Relaxed point defects in AlGa4N5 (P-4m2)

Each is one defect in a periodic cell, named by the atoms that it adds and removes. Nearby atoms may have rearranged, and its site needn't be the most stable one. Unless it was free, the lattice is the bulk crystal's, which may come from another functional.

Ga in place of one N atom (Al16Ga65N79, charge -1, atomic moments summing to 0.8 μB), loosely relaxed in r2SCAN+rVV10:
160
Lattice="6.3157 6.3157 0 -6.3157 6.3157 0 0 0 22.2954" pbc="T T T"
Al 0 1.58 1.045
Al -3.115 4.711 0.978
Al 0 4.728 1.014
Al 3.115 4.71 0.978
Al -3.115 7.923 0.978
Al 0 7.905 1.014
Al 3.115 7.923 0.978
Al 0 11.053 1.045
N -1.647 1.65 1.978
N 1.646 1.65 1.978
N -1.647 10.983 1.979
N 1.646 10.983 1.979
N -1.563 4.734 2.058
N 1.563 4.734 2.058
N -1.563 7.898 2.058
N 1.563 7.898 2.058
Ga -4.519 6.317 3.065
Ga 4.518 6.317 3.065
Ga -1.582 3.149 3.224
Ga 1.582 3.15 3.224
Ga -1.525 6.317 3.203
Ga 1.524 6.317 3.203
Ga -1.582 9.483 3.224
Ga 1.582 9.483 3.224
Ga 0 0 4.321
N -3.158 3.158 4.366
N 0 3.205 4.376
N 3.158 3.158 4.366
N -3.03 6.316 4.362
N 0 6.316 4.372
N 3.03 6.316 4.362
N 0 9.427 4.376
Ga -3.157 4.743 5.493
Ga 3.157 4.744 5.493
Ga 0 4.766 5.517
Ga -3.157 7.888 5.493
Ga 0 7.866 5.517
Ga 3.157 7.888 5.493
Ga 0 1.742 5.717
Ga 0 10.89 5.717
N -4.663 4.679 6.739
N -1.578 4.744 6.659
N 1.578 4.744 6.66
N 4.663 4.679 6.739
N -1.578 7.887 6.66
N 1.578 7.888 6.66
N -4.663 7.952 6.738
N 4.663 7.952 6.738
Ga -1.611 3.204 7.831
Ga 1.611 3.204 7.831
Ga -4.725 6.316 7.777
Ga -1.582 6.316 7.785
Ga 1.582 6.316 7.785
Ga 4.725 6.316 7.777
Ga -1.611 9.427 7.831
Ga 1.611 9.427 7.831
N 0 0 8.905
N 0 3.172 8.931
N -3.151 6.316 8.937
N 0 6.316 8.924
N 3.151 6.316 8.936
N 0 9.459 8.931
N -3.158 3.158 8.987
N 3.158 3.158 8.987
Ga 0 1.578 10.031
Ga 0 11.053 10.031
Ga -3.163 4.747 10.065
Ga 0 4.745 10.053
Ga 3.163 4.748 10.065
Ga -3.164 7.884 10.065
Ga 0 7.887 10.053
Ga 3.164 7.884 10.065
N -1.568 1.573 11.181
N 1.568 1.573 11.181
N -1.577 4.742 11.186
N 1.577 4.742 11.186
N -1.577 7.89 11.186
N 1.577 7.89 11.186
N -1.568 11.059 11.181
N 1.568 11.059 11.181
Ga -1.576 3.156 12.293
Ga 1.576 3.156 12.293
Ga -4.744 6.316 12.303
Ga -1.577 6.316 12.306
Ga 1.577 6.316 12.306
Ga 4.745 6.316 12.303
Ga -1.576 9.475 12.293
Ga 1.576 9.475 12.293
N 0 0 13.435
N -3.158 3.158 13.417
N 0 3.158 13.424
N 3.158 3.158 13.417
N -3.161 6.316 13.424
N 0 6.316 13.432
N 3.161 6.316 13.425
N 0 9.474 13.424
Ga 0 1.581 14.548
Ga -3.158 4.735 14.542
Ga 0 4.734 14.547
Ga 3.158 4.735 14.542
Ga -3.158 7.897 14.542
Ga 0 7.897 14.547
Ga 3.158 7.897 14.542
Ga 0 11.05 14.548
N -1.581 1.581 15.667
N 1.581 1.581 15.667
N -4.735 4.735 15.667
N -1.581 4.735 15.666
N 1.581 4.735 15.666
N 4.734 4.735 15.667
N -1.581 7.897 15.666
N 1.581 7.897 15.666
Ga -1.581 3.158 16.793
Ga 1.581 3.158 16.793
Ga -4.734 6.316 16.787
Ga -1.581 6.316 16.787
Ga 1.581 6.316 16.787
Ga 4.734 6.316 16.787
Ga -1.581 9.474 16.793
Ga 1.581 9.474 16.793
N 0 0.001 17.897
N -3.158 3.158 17.913
N 0 3.155 17.907
N 3.158 3.158 17.914
N -3.158 6.316 17.908
N 0 6.316 17.9
N 3.157 6.316 17.908
N 0 9.477 17.907
Ga 0 1.571 19.033
Ga -3.159 4.74 19.043
Ga 0 4.738 19.029
Ga 3.159 4.74 19.043
Ga -3.159 7.893 19.043
Ga 0 7.895 19.029
Ga 3.159 7.893 19.043
Ga 0 11.061 19.033
N -4.743 4.749 20.162
N -1.573 4.737 20.159
N 1.573 4.737 20.159
N 4.743 4.749 20.162
N -4.743 7.884 20.162
N -1.573 7.896 20.159
N 1.573 7.896 20.159
N 4.743 7.884 20.162
Al -1.569 3.148 21.197
Al 1.569 3.148 21.197
Al -4.739 6.317 21.228
Al -1.569 6.317 21.201
Al 1.569 6.317 21.201
Al 4.738 6.317 21.228
Al -1.569 9.485 21.198
Al 1.569 9.485 21.197
N -3.158 3.159 22.194
N 0 3.158 22.245
N 3.158 3.159 22.194
N -3.138 6.317 22.244
N 3.138 6.317 22.244
N 0 9.475 22.245
N 0 0.001 22.278
N 0 6.317 22.253

Al in place of one N atom (Al17Ga64N79, charge +2), loosely relaxed in r2SCAN+rVV10:
160
Lattice="6.3157 6.3157 0 -6.3157 6.3157 0 0 0 22.2954" pbc="T T T"
Al -0.008 1.58 1.023
Al -3.167 4.744 1.018
Al -0.008 4.744 1.034
Al 3.149 4.732 1.019
Al -3.159 7.896 1.023
Al -0.005 7.896 1.031
Al 3.144 7.896 1.018
Al -0.008 11.047 1.034
N 1.575 1.58 2.073
N -4.736 4.736 2.085
N 1.58 4.74 2.085
N -1.599 4.761 2.084
N -1.584 7.895 2.09
N 1.573 7.895 2.088
N 4.722 7.896 2.069
N -1.599 11.031 2.085
Ga -1.609 3.168 3.164
Ga 1.589 3.155 3.185
Ga -4.728 6.32 3.185
Ga -1.582 6.333 3.221
Ga 1.571 6.316 3.203
Ga 4.707 6.309 3.164
Ga -1.581 9.458 3.221
Ga 1.571 9.475 3.203
N -0.024 3.19 4.287
N -0.024 12.602 4.289
N 0.003 6.309 4.363
N 3.161 6.325 4.356
N -3.181 6.358 4.387
N -3.18 9.432 4.388
N 0.004 9.483 4.363
N 3.16 9.465 4.356
Ga -0.003 1.581 5.29
Ga -3.153 4.744 5.426
Ga 3.163 4.73 5.426
Ga 0.002 4.722 5.465
Ga 0.031 7.896 5.459
Ga 3.112 7.895 5.475
Ga 0.002 11.069 5.466
Ga -3.086 7.894 5.604
N -4.715 4.75 6.603
N 1.601 4.724 6.602
N -1.589 4.781 6.603
N 1.57 7.895 6.642
N -1.589 11.008 6.603
N -1.464 7.894 6.658
N 4.541 7.894 6.796
Al -0.08 1.579 7.582
Ga 1.86 3.166 7.673
Ga -4.453 6.309 7.673
Ga -1.799 3.325 7.77
Ga 4.517 6.149 7.77
Ga -1.514 6.34 7.772
Ga 1.557 6.312 7.76
Ga -1.515 9.449 7.771
Ga 1.556 9.477 7.761
N 0.02 0.108 8.768
N 0.02 3.049 8.769
N 0.025 6.291 8.915
N 0.024 9.498 8.915
N -3.064 6.302 8.954
N 3.085 6.283 8.963
N -3.065 9.485 8.953
N 3.085 9.506 8.963
Ga 0.027 4.716 10.028
Ga 0.026 11.073 10.028
Ga -3.155 4.748 10.107
Ga 3.161 4.724 10.107
Ga -3.119 7.893 10.069
Ga 0.017 7.894 10.053
Ga 3.146 7.894 10.059
Ga 0.019 1.578 10.189
N -1.542 4.707 11.15
N 1.569 4.706 11.168
N -4.747 4.766 11.168
N -4.7 7.894 11.184
N -1.55 7.893 11.171
N 1.583 7.894 11.17
N 4.727 7.893 11.173
N -1.542 11.08 11.15
Ga -1.571 3.16 12.332
Ga 1.591 3.158 12.343
Ga -4.725 6.314 12.343
Ga -1.555 6.308 12.305
Ga 1.577 6.312 12.309
Ga 4.745 6.311 12.332
Ga -1.556 9.479 12.304
Ga 1.577 9.477 12.309
N -3.157 3.161 13.412
N 0.007 3.151 13.43
N -6.309 6.321 13.43
N -3.135 6.309 13.415
N 0.009 6.31 13.421
N 3.159 6.31 13.412
N -3.135 9.478 13.415
N 0.009 9.478 13.421
Ga 0.005 1.579 14.578
Ga -3.149 4.735 14.566
Ga 0.007 4.737 14.569
Ga 3.167 4.737 14.566
Ga -3.141 7.894 14.559
Ga 0.007 7.894 14.56
Ga 3.158 7.894 14.558
Ga 0.007 11.051 14.569
N -4.729 4.737 15.673
N -1.573 4.735 15.675
N 1.587 4.736 15.673
N -4.723 7.895 15.67
N -1.57 7.895 15.673
N 1.584 7.895 15.67
N 4.735 7.895 15.673
N -1.573 11.054 15.675
Ga -1.579 3.158 16.81
Ga 1.585 3.158 16.809
Ga -4.731 6.316 16.809
Ga -1.576 6.316 16.809
Ga 1.582 6.317 16.808
Ga 4.737 6.316 16.81
Ga -1.576 9.473 16.809
Ga 1.582 9.473 16.808
N 0.002 0.002 17.922
N -3.157 3.158 17.927
N 0.002 3.157 17.922
N -3.155 6.317 17.927
N 0.002 6.316 17.924
N 3.159 6.317 17.927
N -3.155 9.474 17.927
N 0.002 9.474 17.924
Ga -0.002 1.579 19.053
Ga -3.16 4.737 19.056
Ga -0.002 4.736 19.052
Ga 3.155 4.737 19.056
Ga -3.161 7.895 19.057
Ga -0.002 7.895 19.053
Ga 3.155 7.895 19.057
Ga -0.002 11.054 19.052
N -1.58 1.58 20.194
N 1.572 1.58 20.194
N -1.581 4.738 20.192
N 1.574 4.737 20.192
N 4.735 4.738 20.191
N -1.58 7.896 20.192
N 1.575 7.896 20.193
N 1.574 11.054 20.192
Al -1.584 3.16 21.225
Al 1.571 3.16 21.225
Al -4.745 6.316 21.225
Al -1.582 6.317 21.224
Al 1.572 6.316 21.224
Al 4.731 6.315 21.225
Al -1.583 9.474 21.224
Al 1.572 9.475 21.224
N -0.008 3.164 22.292
N 3.152 3.156 22.281
N -3.164 6.32 22.281
N -0.006 6.318 22.289
N 3.151 6.314 22.284
N 6.307 6.312 22.292
N -0.006 9.473 22.289
N 3.151 9.477 22.284

Al in place of one N atom (Al17Ga64N79, charge +4), loosely relaxed in r2SCAN+rVV10:
160
Lattice="6.3157 6.3157 0 -6.3157 6.3157 0 0 0 22.2954" pbc="T T T"
Al 0.003 1.579 1.003
Al -3.158 4.737 1
Al 0.007 4.741 1.006
Al 3.158 4.737 1
Al -3.152 7.895 1.005
Al 0.007 7.895 1.009
Al 3.155 7.895 1.005
Al 0.007 11.048 1.005
N -1.574 1.579 2.084
N 1.58 1.579 2.084
N -1.58 4.747 2.082
N 1.587 4.748 2.088
N -1.577 7.894 2.09
N 1.584 7.894 2.092
N -1.58 11.043 2.082
N 1.587 11.041 2.088
Ga -1.603 3.17 3.148
Ga 4.713 6.304 3.148
Ga 1.591 3.166 3.151
Ga -4.724 6.308 3.151
Ga -1.554 6.317 3.176
Ga 1.582 6.323 3.19
Ga -1.553 9.472 3.175
Ga 1.582 9.467 3.19
N 0.006 3.198 4.327
N 0.007 12.591 4.327
N -3.136 3.151 4.365
N 3.141 3.162 4.355
N -3.175 6.313 4.356
N 0.004 6.314 4.364
N 3.18 6.323 4.365
N 0.005 9.475 4.363
Ga -0.101 1.579 5.2
Ga -2.973 7.895 5.34
Ga -3.151 4.732 5.435
Ga 3.165 4.742 5.435
Ga 0.026 7.895 5.449
Ga 3.127 7.895 5.444
Ga -0.006 4.752 5.464
Ga -0.006 11.037 5.464
N -1.59 4.779 6.603
N 1.589 4.779 6.597
N -1.576 7.895 6.629
N 1.595 7.894 6.628
N -1.589 11.011 6.603
N 1.588 11.012 6.598
N -1.497 1.579 6.693
Al 0.068 1.58 7.72
Ga -1.74 3.321 7.77
Ga 1.729 3.382 7.819
Ga -4.59 6.09 7.825
Ga 4.576 6.154 7.77
Ga -1.554 6.336 7.764
Ga 1.551 6.349 7.778
Ga 1.55 9.439 7.777
Ga -1.554 9.454 7.765
N -0.01 0.078 8.833
N -0.01 3.081 8.833
N -3.111 6.31 8.921
N -0.005 6.305 8.894
N 3.114 6.307 8.92
N -3.111 9.481 8.922
N -0.005 9.486 8.894
N 3.113 9.484 8.919
Ga -3.157 4.726 10.112
Ga 3.158 4.749 10.111
Ga -0.001 4.771 10.085
Ga -3.145 7.896 10.077
Ga 0 7.895 10.068
Ga 3.145 7.896 10.072
Ga -0.002 11.017 10.088
Ga -0.003 1.58 10.284
N -1.569 4.719 11.158
N 1.568 4.719 11.157
N -4.747 4.756 11.157
N 4.745 4.755 11.158
N -4.701 7.895 11.192
N -1.575 7.895 11.156
N 1.576 7.895 11.155
N 4.698 7.895 11.195
Ga -1.57 6.322 12.33
Ga 1.573 6.322 12.328
Ga -1.57 9.468 12.33
Ga 1.573 9.468 12.329
Ga -1.587 3.169 12.365
Ga 1.589 3.169 12.361
Ga -4.727 6.305 12.361
Ga 4.728 6.306 12.365
N 0.002 0.002 13.424
N 0.002 3.156 13.424
N -3.144 6.311 13.419
N 0.002 6.314 13.416
N 3.146 6.311 13.421
N -3.144 9.478 13.42
N 0.002 9.475 13.416
N 3.146 9.479 13.421
Ga 0.002 1.579 14.585
Ga -3.157 4.737 14.584
Ga 0.002 4.741 14.58
Ga 3.159 4.736 14.584
Ga -3.151 7.895 14.577
Ga 0.002 7.894 14.575
Ga 3.153 7.895 14.578
Ga 0.001 11.048 14.58
N -4.736 4.737 15.674
N -1.577 4.736 15.673
N 1.579 4.736 15.673
N -4.732 7.895 15.671
N -1.576 7.895 15.672
N 1.578 7.894 15.673
N 4.735 7.895 15.67
N -1.577 11.053 15.673
Ga -1.579 3.158 16.813
Ga 1.58 3.158 16.813
Ga -4.735 6.316 16.813
Ga -1.578 6.316 16.814
Ga 1.579 6.316 16.814
Ga 4.737 6.315 16.813
Ga -1.578 9.473 16.814
Ga 1.579 9.473 16.814
N 0.001 0.001 17.923
N -3.157 3.158 17.924
N 0.001 3.158 17.923
N 3.158 3.158 17.924
N -3.157 6.316 17.924
N 0.001 6.316 17.924
N 3.159 6.316 17.924
N 0.001 9.474 17.924
Ga 0.001 1.579 19.048
Ga -3.157 4.737 19.049
Ga 0.001 4.737 19.049
Ga 3.159 4.737 19.049
Ga -3.156 7.895 19.049
Ga 0.001 7.895 19.049
Ga 3.159 7.895 19.05
Ga 0.001 11.053 19.049
N -1.577 1.579 20.193
N 1.579 1.579 20.192
N -4.736 4.737 20.192
N -1.577 4.737 20.193
N 1.579 4.737 20.192
N 4.738 4.738 20.192
N -1.578 7.895 20.192
N 1.58 7.895 20.191
Al -1.577 3.158 21.212
Al 1.581 3.158 21.212
Al -4.735 6.316 21.211
Al -1.576 6.317 21.212
Al 1.58 6.317 21.211
Al 4.738 6.316 21.212
Al -1.576 9.473 21.212
Al 1.58 9.473 21.211
N -3.156 3.158 22.287
N 0.002 3.16 22.291
N -6.313 6.314 22.29
N -3.156 6.317 22.288
N 0.002 6.317 22.289
N 3.16 6.316 22.287
N -3.157 9.473 22.287
N 0.002 9.472 22.288

Al in place of one N atom (Al17Ga64N79, charge -2), loosely relaxed in r2SCAN+rVV10:
160
Lattice="6.3157 6.3157 0 -6.3157 6.3157 0 0 0 22.2954" pbc="T T T"
Al 0.037 1.579 1.041
Al -3.123 4.734 1.027
Al 0.038 4.738 1.034
Al 3.192 4.74 1.027
Al -3.122 7.895 1.042
Al 0.037 7.895 1.034
Al 3.185 7.895 1.033
Al 0.038 11.052 1.033
N -1.55 1.579 2.038
N -4.694 4.714 2.043
N -1.544 4.733 2.025
N 1.622 4.76 2.043
N -1.533 7.895 2.047
N -1.544 11.057 2.025
N -4.698 7.895 2.052
N 1.612 7.895 2.06
Ga -1.537 3.156 3.198
Ga 1.645 3.176 3.204
Ga -4.671 6.298 3.204
Ga -1.518 6.308 3.203
Ga 1.624 6.322 3.228
Ga 4.778 6.319 3.197
Ga -1.517 9.482 3.203
Ga 1.624 9.468 3.229
N -3.098 3.125 4.334
N 0.032 3.206 4.26
N -3.076 6.282 4.282
N 0.047 6.31 4.336
N 3.218 6.35 4.333
N -3.076 9.509 4.282
N 0.047 9.48 4.336
N 0.032 12.584 4.26
Ga 0.468 1.579 5.367
Ga -3.112 4.73 5.432
Ga 3.204 4.745 5.431
Ga 0.046 4.704 5.489
Ga 0.051 7.895 5.47
Ga 3.229 7.895 5.526
Ga 0.046 11.086 5.489
Ga -3.253 7.895 5.56
N -1.561 4.744 6.615
N 1.642 4.844 6.571
N -1.483 7.895 6.604
N 1.613 7.895 6.629
N 1.642 10.946 6.572
N -1.561 11.046 6.615
N 4.667 7.895 6.834
Ga 1.897 3.062 7.409
Ga -4.421 6.412 7.411
Al 0.09 1.581 7.735
Ga -1.562 6.34 7.738
Ga -1.562 9.45 7.738
Ga -1.79 3.274 7.817
Ga 4.527 6.2 7.816
Ga 1.537 6.327 7.753
Ga 1.536 9.463 7.754
N -3.099 6.275 8.934
N -0.014 6.297 8.919
N -3.099 9.515 8.934
N -0.015 9.493 8.919
N -0.227 3.058 8.998
N 3.03 6.301 8.987
N 6.092 6.416 8.996
N 3.028 9.489 8.988
Ga -0.048 4.69 10.009
Ga -3.221 7.895 9.968
Ga -0.053 7.895 10.027
Ga -0.047 11.099 10.009
Ga 3.115 4.713 10.068
Ga -3.202 4.761 10.069
Ga 3.086 7.895 10.065
Ga -0.129 1.579 10.262
N 1.548 1.579 11.204
N -1.61 4.73 11.208
N 1.52 4.714 11.187
N 4.706 4.743 11.208
N -1.634 7.895 11.168
N 1.507 7.895 11.2
N 1.52 11.076 11.187
N 4.596 7.895 11.302
Ga -1.635 3.186 12.346
Ga 1.555 3.158 12.316
Ga -4.761 6.316 12.316
Ga -1.608 6.325 12.283
Ga 1.527 6.303 12.289
Ga 4.68 6.288 12.346
Ga -1.608 9.465 12.283
Ga 1.527 9.486 12.29
N 3.136 3.155 13.445
N -3.18 6.318 13.445
N -0.037 6.317 13.444
N -0.037 9.472 13.444
N -0.029 3.157 13.453
N 3.095 6.303 13.458
N 6.286 6.317 13.453
N 3.095 9.487 13.458
Ga -0.018 1.579 14.562
Ga -3.184 4.746 14.564
Ga -0.02 4.741 14.558
Ga 3.132 4.727 14.564
Ga -3.173 7.895 14.557
Ga -0.019 7.895 14.554
Ga 3.125 7.895 14.554
Ga -0.02 11.049 14.558
N 1.565 1.579 15.691
N -1.598 4.737 15.69
N 1.557 4.734 15.696
N 4.718 4.736 15.69
N -1.594 7.895 15.691
N 1.557 7.895 15.695
N 4.713 7.895 15.684
N 1.557 11.055 15.696
Ga -1.588 3.157 16.805
Ga 1.571 3.156 16.811
Ga -4.745 6.317 16.811
Ga -1.585 6.316 16.808
Ga 1.571 6.315 16.81
Ga 4.728 6.316 16.805
Ga -1.585 9.473 16.808
Ga 1.571 9.474 16.81
N -0.008 3.157 17.93
N 3.154 3.158 17.932
N -3.162 6.315 17.932
N -0.006 6.315 17.933
N 3.154 6.315 17.931
N 6.308 6.317 17.93
N -0.006 9.475 17.933
N 3.154 9.474 17.931
Ga 0.004 1.579 19.059
Ga -3.152 4.737 19.061
Ga 0.004 4.735 19.06
Ga 3.164 4.737 19.061
Ga -3.152 7.895 19.06
Ga 0.004 7.895 19.06
Ga 3.164 7.895 19.06
Ga 0.004 11.054 19.06
N -1.57 1.579 20.187
N -4.729 4.738 20.185
N -1.571 4.736 20.189
N 1.587 4.735 20.185
N -4.729 7.895 20.182
N -1.571 7.895 20.186
N 1.587 7.895 20.182
N -1.571 11.053 20.189
Al -1.557 3.157 21.236
Al 1.6 3.155 21.232
Al -4.716 6.318 21.232
Al -1.559 6.316 21.236
Al 1.598 6.316 21.229
Al 4.759 6.317 21.237
Al -1.559 9.473 21.236
Al 1.598 9.473 21.229
N -3.138 3.154 22.257
N 0.027 3.156 22.264
N -6.288 6.318 22.264
N -3.137 6.318 22.262
N 0.025 6.318 22.26
N 3.178 6.32 22.257
N -3.137 9.472 22.262
N 0.025 9.472 22.26

Al in place of one N atom (Al17Ga64N79, charge +3, atomic moments summing to 0.6 μB), loosely relaxed in r2SCAN+rVV10:
160
Lattice="6.3157 6.3157 0 -6.3157 6.3157 0 0 0 22.2954" pbc="T T T"
Al -0.005 1.579 1.011
Al -3.165 4.74 1.008
Al -0.004 4.744 1.019
Al 3.15 4.733 1.008
Al -3.159 7.895 1.013
Al -0.004 7.895 1.019
Al 3.146 7.895 1.01
Al -0.004 11.046 1.018
N 1.574 1.579 2.078
N 1.579 4.744 2.085
N -1.593 4.755 2.083
N -1.585 7.894 2.09
N 1.574 7.895 2.088
N 4.728 7.895 2.073
N -1.593 11.034 2.081
N 1.58 11.046 2.085
Ga -1.609 3.168 3.153
Ga 1.583 3.161 3.167
Ga -4.733 6.313 3.166
Ga -1.573 6.326 3.199
Ga 1.571 6.32 3.194
Ga 4.705 6.305 3.15
Ga -1.572 9.464 3.197
Ga 1.572 9.47 3.194
N -0.018 3.193 4.305
N -0.02 12.592 4.299
N 3.133 3.141 4.369
N -3.15 3.151 4.356
N -3.184 6.338 4.373
N 0 6.313 4.363
N 3.165 6.325 4.355
N 0 9.475 4.362
Ga -0.06 1.574 5.245
Ga -3.153 4.737 5.427
Ga 3.162 4.739 5.426
Ga -0.001 4.737 5.462
Ga -3.045 7.9 5.471
Ga 0.024 7.894 5.456
Ga 3.124 7.896 5.457
Ga -0.003 11.051 5.46
N -4.72 4.721 6.599
N -1.59 4.785 6.601
N 1.596 4.751 6.6
N -1.527 7.896 6.644
N 1.584 7.894 6.631
N -1.589 11.006 6.6
N 4.68 7.896 6.729
Al 0.013 1.579 7.633
Ga -1.764 3.323 7.764
Ga 1.81 3.274 7.754
Ga -4.516 6.188 7.762
Ga 4.551 6.152 7.763
Ga -1.53 6.339 7.77
Ga 1.561 6.331 7.767
Ga -1.529 9.452 7.772
Ga 1.561 9.457 7.767
N 0.009 0.095 8.791
N 0.011 3.063 8.79
N -3.078 6.303 8.946
N 0.016 6.3 8.903
N 3.107 6.298 8.939
N -3.074 9.489 8.95
N 0.017 9.49 8.903
N 3.107 9.493 8.939
Ga -3.151 4.733 10.112
Ga 0.015 4.745 10.053
Ga 3.164 4.743 10.112
Ga -3.128 7.896 10.08
Ga 0.011 7.895 10.063
Ga 3.148 7.895 10.067
Ga 0.014 11.043 10.055
Ga 0.008 1.58 10.229
N -1.55 4.713 11.156
N 1.571 4.714 11.162
N -4.745 4.761 11.162
N -4.702 7.895 11.188
N -1.559 7.895 11.169
N 1.582 7.895 11.166
N 4.717 7.895 11.184
N -1.551 11.078 11.158
Ga -1.561 6.314 12.322
Ga 1.576 6.317 12.322
Ga -1.561 9.476 12.322
Ga 1.576 9.473 12.322
Ga -1.577 3.165 12.351
Ga 1.589 3.165 12.352
Ga -4.726 6.309 12.353
Ga 4.739 6.31 12.351
N -3.161 3.163 13.419
N 0.006 3.154 13.43
N -6.31 6.32 13.43
N -3.14 6.311 13.418
N 0.007 6.312 13.422
N 3.154 6.311 13.419
N -3.14 9.479 13.418
N 0.007 9.478 13.422
Ga 0.004 1.579 14.584
Ga -3.153 4.737 14.578
Ga 0.005 4.74 14.578
Ga 3.163 4.737 14.578
Ga -3.145 7.895 14.57
Ga 0.005 7.895 14.571
Ga 3.156 7.895 14.571
Ga 0.005 11.05 14.578
N -1.58 1.579 15.674
N -4.732 4.738 15.676
N -1.575 4.737 15.677
N 1.584 4.736 15.676
N -4.726 7.895 15.672
N -1.572 7.895 15.674
N 1.582 7.895 15.675
N -1.575 11.053 15.677
Ga -1.579 3.158 16.814
Ga 1.583 3.158 16.813
Ga -4.732 6.317 16.813
Ga -1.577 6.317 16.814
Ga 1.582 6.316 16.814
Ga 4.737 6.316 16.814
Ga -1.577 9.473 16.814
Ga 1.582 9.473 16.814
N 0.002 0.001 17.924
N -3.157 3.158 17.928
N 0.002 3.157 17.924
N -3.156 6.317 17.928
N 0.002 6.316 17.926
N 3.159 6.316 17.928
N -3.156 9.473 17.928
N 0.002 9.474 17.926
Ga -0.001 1.579 19.051
Ga -3.159 4.737 19.053
Ga -0.001 4.737 19.051
Ga 3.157 4.737 19.053
Ga -3.159 7.895 19.055
Ga -0.001 7.895 19.052
Ga 3.157 7.895 19.054
Ga -0.001 11.053 19.051
N -1.579 1.579 20.193
N 1.575 1.579 20.193
N -1.579 4.737 20.191
N 1.577 4.737 20.191
N 4.736 4.737 20.191
N -1.579 7.895 20.191
N 1.578 7.895 20.192
N 1.577 11.053 20.191
Al -1.582 3.159 21.218
Al 1.574 3.158 21.217
Al -4.742 6.315 21.217
Al -1.581 6.317 21.217
Al 1.574 6.316 21.217
Al 4.734 6.315 21.218
Al -1.581 9.473 21.217
Al 1.574 9.474 21.217
N -0.005 3.162 22.29
N 3.153 3.156 22.282
N -3.162 6.318 22.283
N -0.004 6.318 22.287
N 3.154 6.315 22.284
N 6.311 6.312 22.29
N -0.004 9.471 22.287
N 3.154 9.475 22.284
